Relaxed structures from a DFT study of O2 adsorbed on Al/Co-terminated CoAl(110)

They can include metastable forms and reference structures, such as a clean host or a free molecule. Learned potentials proposed many of the starting structures, and made any amorphous part.

A slab (Al32Co32O2), relaxed in rev-vdW-DF2 with the first 32 atoms held:
66
Lattice="9.8332 0 0 -3.2777 9.2708 0 0 0 25" pbc="T T F"
Al 0 0 6
Co 2.458 0 6
Al 4.917 0 6
Co 7.375 0 6
Co -0.819 2.318 6
Al 1.639 2.318 6
Co 4.097 2.318 6
Al 6.555 2.318 6
Al -1.639 4.635 6
Co 0.819 4.635 6
Al 3.278 4.635 6
Co 5.736 4.635 6
Co -2.458 6.953 6
Al 0 6.953 6
Co 2.458 6.953 6
Al 4.917 6.953 6
Co 0.819 1.159 8.007
Al 3.278 1.159 8.007
Co 5.736 1.159 8.007
Al 8.194 1.159 8.007
Al 0 3.477 8.007
Co 2.458 3.477 8.007
Al 4.917 3.477 8.007
Co 7.375 3.477 8.007
Co -0.819 5.794 8.007
Al 1.639 5.794 8.007
Co 4.097 5.794 8.007
Al 6.555 5.794 8.007
Al -1.639 8.112 8.007
Co 0.819 8.112 8.007
Al 3.278 8.112 8.007
Co 5.736 8.112 8.007
Al 4.916 0 10.009
Co 7.368 0.008 9.999
Al 1.655 2.307 10.023
Co 4.11 2.315 9.996
Al 6.564 2.325 10.039
Al 3.277 4.643 9.977
Co 5.736 4.629 9.996
Al 8.189 4.639 9.996
Al -0.004 6.943 10.039
Co -2.452 6.956 9.996
Co 2.448 6.957 9.999
Al 4.903 6.963 10.015
Co -0.813 9.259 9.996
Al 6.548 9.269 9.977
Co -0.808 2.338 10.051
Co 0.804 4.618 10.051
Co 0.812 1.052 11.899
Co 5.722 1.141 11.947
Co 2.557 3.52 11.899
Co 4.035 5.767 11.925
Co 0.831 8.131 11.947
Co 5.741 8.18 11.925
Co 7.396 3.63 12.016
Co -0.957 5.723 12.016
Al 3.258 1.173 12.13
Al 8.164 1.195 12.132
Al 1.595 5.811 12.132
Al 6.414 5.894 12.074
Al 3.295 8.1 12.143
Al 4.963 3.474 12.151
Al -1.621 8.069 12.151
Al 0.201 3.335 12.265
O -1.411 4.474 13.381
O -0.251 3.653 13.972

A slab (Al32Co32O2, net moment 0.1 μB), relaxed in rev-vdW-DF2 with the first 32 atoms held:
66
Lattice="9.8332 0 0 -3.2777 9.2708 0 0 0 25" pbc="T T F"
Al 0 0 6
Co 2.458 0 6
Al 4.917 0 6
Co 7.375 0 6
Co -0.819 2.318 6
Al 1.639 2.318 6
Co 4.097 2.318 6
Al 6.555 2.318 6
Al -1.639 4.635 6
Co 0.819 4.635 6
Al 3.278 4.635 6
Co 5.736 4.635 6
Co -2.458 6.953 6
Al 0 6.953 6
Co 2.458 6.953 6
Al 4.917 6.953 6
Co 0.819 1.159 8.007
Al 3.278 1.159 8.007
Co 5.736 1.159 8.007
Al 8.194 1.159 8.007
Al 0 3.477 8.007
Co 2.458 3.477 8.007
Al 4.917 3.477 8.007
Co 7.375 3.477 8.007
Co -0.819 5.794 8.007
Al 1.639 5.794 8.007
Co 4.097 5.794 8.007
Al 6.555 5.794 8.007
Al -1.639 8.112 8.007
Co 0.819 8.112 8.007
Al 3.278 8.112 8.007
Co 5.736 8.112 8.007
Co 2.461 0.012 9.994
Al 9.821 0.018 10.004
Al 1.631 2.327 9.981
Co 4.1 2.305 9.998
Al 6.558 2.31 10.007
Co 9.01 2.325 10.007
Al -1.623 4.637 10.024
Al 3.289 4.63 10.041
Co 5.742 4.633 9.997
Co 0.841 4.671 10.049
Co 2.452 6.937 10.044
Co 7.374 6.947 9.987
Al -0.005 6.961 9.977
Al 4.913 6.953 9.98
Al 1.628 9.25 10.05
Co 4.08 9.255 10.026
Co 0.818 1.228 11.929
Co 2.422 3.413 11.918
Co 7.38 3.46 11.936
Co 4.273 5.784 11.924
Co 5.703 8.11 11.89
Co 5.746 1.177 11.952
Co -0.827 5.93 11.979
Co 0.625 8.047 11.991
Al 3.279 1.139 12.138
Al 8.206 1.16 12.149
Al -0.006 3.517 12.144
Al 4.912 3.462 12.103
Al 6.625 5.785 12.093
Al -1.781 8.219 12.065
Al 3.194 8.168 12.224
Al 1.88 5.628 12.568
O 0.487 6.553 13.151
O 3.217 6.669 13.229
